Relaxed crystal structures

MgSn2F6 (Pnnm), relaxed in r2SCAN:
{"group": "Pnnm", "cell": {"a": 4.845, "b": 9, "c": 6.685}, "sites": [["Mg", "2a", 0, 0, 0], ["Sn", "4g", 0.3808, 0.2984, 0], ["F", "4g", 0.3123, 0.8583, 0], ["F", "8h", 0.1804, 0.1361, 0.1967]]}

MgZrF6 (P42/mcm), relaxed in r2SCAN:
{"group": "P4_2/mcm", "cell": {"a": 4.836, "c": 7.605}, "sites": [["Mg", "2a", 0, 0, 0], ["Zr", "2d", 0.5, 0.5, 0.25], ["F", "4i", 0.3117, 0.3117, 0], ["F", "8o", 0.2229, 0.2229, 0.3334]]}

MgZrF6 (Pn-3), relaxed in r2SCAN:
{"group": "Pn-3", "origin": 2, "cell": {"a": 7.927}, "sites": [["Mg", "4b", 0, 0, 0], ["Zr", "4c", 0.5, 0.5, 0.5], ["F", "24h", 0.2478, 0.0218, 0.98]]}
